Relaxed structures: Ga on Cd2SeTe(001)

The contact is strained to fit the semiconductor's face, in one or more orientations, and the learned potential PET-MAD chose the terminations. DFT then relaxed each cell, with the semiconductor's middle held.

A periodic cell with two interfaces (Cd16Ga30Se8Te10), relaxed in r2SCAN:
64
Lattice="4.5002 4.5008 0 -4.5002 4.5008 0 2.1993 0.2523 42.3603" pbc="T T T"
Cd -2.25 2.25 0
Cd 2.25 2.25 0
Te 0 2.25 1.693
Te 0 6.751 1.693
Cd 0 4.501 3.385
Cd 4.5 4.501 3.385
Se -2.25 4.501 4.854
Se 2.25 4.501 4.854
Cd 2.25 2.25 6.324
Cd 2.25 6.751 6.324
Te 0 2.253 8.017
Te 0 6.754 8.017
Cd 0.001 4.503 9.713
Cd 4.501 4.503 9.713
Se -2.248 4.516 11.178
Se 2.253 4.516 11.178
Cd 2.265 2.268 12.647
Cd 2.265 6.769 12.647
Te 0.016 2.254 14.361
Te 0.016 6.755 14.361
Ga -0.033 4.48 16.014
Ga 4.468 4.48 16.014
Ga -2.227 4.694 17.123
Ga 2.273 4.694 17.123
Ga 1.277 2.399 17.95
Ga 1.277 6.9 17.95
Ga -0.886 6.229 19.068
Ga 3.614 6.229 19.068
Ga -2.202 3.978 19.793
Ga 2.298 3.978 19.793
Ga 0.221 4.731 20.961
Ga 4.722 4.731 20.961
Ga -1.051 2.467 21.712
Ga 3.449 2.468 21.712
Ga 1.371 1.723 22.943
Ga 1.371 6.224 22.943
Ga 0.035 3.955 23.608
Ga 4.535 3.955 23.608
Ga -2.066 4.67 24.758
Ga 2.434 4.67 24.758
Ga 1.268 2.472 25.634
Ga 1.268 6.973 25.634
Ga -0.845 2.948 26.94
Ga 3.656 2.948 26.94
Ga -2.269 5.208 27.396
Ga 2.231 5.208 27.396
Ga 0.095 4.759 28.613
Ga 4.596 4.759 28.613
Ga -0.158 2.493 29.756
Ga -0.158 6.993 29.756
Te 2.13 2.503 31.367
Te 2.13 7.004 31.367
Cd -2.299 4.754 33.093
Cd 2.201 4.754 33.093
Se -0.053 4.753 34.563
Se 4.447 4.753 34.563
Cd -0.051 2.503 36.036
Cd -0.051 7.003 36.036
Te 2.199 2.503 37.729
Te 2.199 7.003 37.729
Cd -2.301 4.753 39.421
Cd 2.199 4.753 39.421
Se -0.051 4.753 40.89
Se 4.449 4.753 40.89

A periodic cell with two interfaces (Cd16Ga28Se8Te10), relaxed in r2SCAN:
62
Lattice="4.5002 4.5008 0 -4.5002 4.5008 0 2.3462 -2.1511 41.3941" pbc="T T T"
Cd -2.25 2.25 0
Cd 2.25 2.25 0
Te 0 2.25 1.693
Te 0 6.751 1.693
Cd 0 4.501 3.385
Cd 4.5 4.501 3.385
Se -2.25 4.501 4.854
Se 2.25 4.501 4.854
Cd 2.25 2.25 6.324
Cd 2.25 6.751 6.324
Te 0.003 2.254 8.021
Te 0.003 6.754 8.021
Cd 0.019 4.504 9.717
Cd 4.519 4.504 9.717
Se -2.23 4.512 11.189
Se 2.27 4.512 11.189
Cd 2.274 2.264 12.664
Cd 2.274 6.765 12.664
Te 0.031 2.248 14.377
Te 0.031 6.748 14.377
Ga 0.024 4.478 16.08
Ga 4.524 4.478 16.08
Ga -2.151 4.655 17.197
Ga 2.349 4.655 17.197
Ga 1.355 2.374 17.695
Ga 1.355 6.875 17.695
Ga -0.098 2.613 19.739
Ga 4.402 2.613 19.739
Ga -2.177 4.332 19.709
Ga 2.323 4.333 19.709
Ga 0.061 0.392 21.225
Ga 2.232 2.051 21.231
Ga 0.061 4.893 21.225
Ga 2.232 6.551 21.231
Ga -2.187 2.785 23.617
Ga 2.314 2.785 23.617
Ga 0.059 4.346 23.654
Ga 4.559 4.346 23.654
Ga 0.074 2.079 25.105
Ga 4.574 2.079 25.105
Ga 2.313 0.531 25.193
Ga 2.313 5.032 25.193
Ga -2.197 3.277 27.052
Ga 2.303 3.277 27.052
Ga 0.043 2.301 27.63
Ga 4.543 2.301 27.63
Ga 0.107 0.111 28.728
Ga 0.107 4.611 28.728
Te 2.351 0.06 30.407
Te 2.351 4.56 30.407
Cd -2.158 2.316 32.12
Cd 2.343 2.316 32.12
Se 0.094 2.343 33.596
Se 4.594 2.343 33.596
Cd 0.096 0.099 35.07
Cd 0.096 4.6 35.07
Te 2.346 0.099 36.763
Te 2.346 4.6 36.763
Cd -2.154 2.35 38.454
Cd 2.346 2.35 38.454
Se 0.096 2.35 39.924
Se 4.596 2.35 39.924
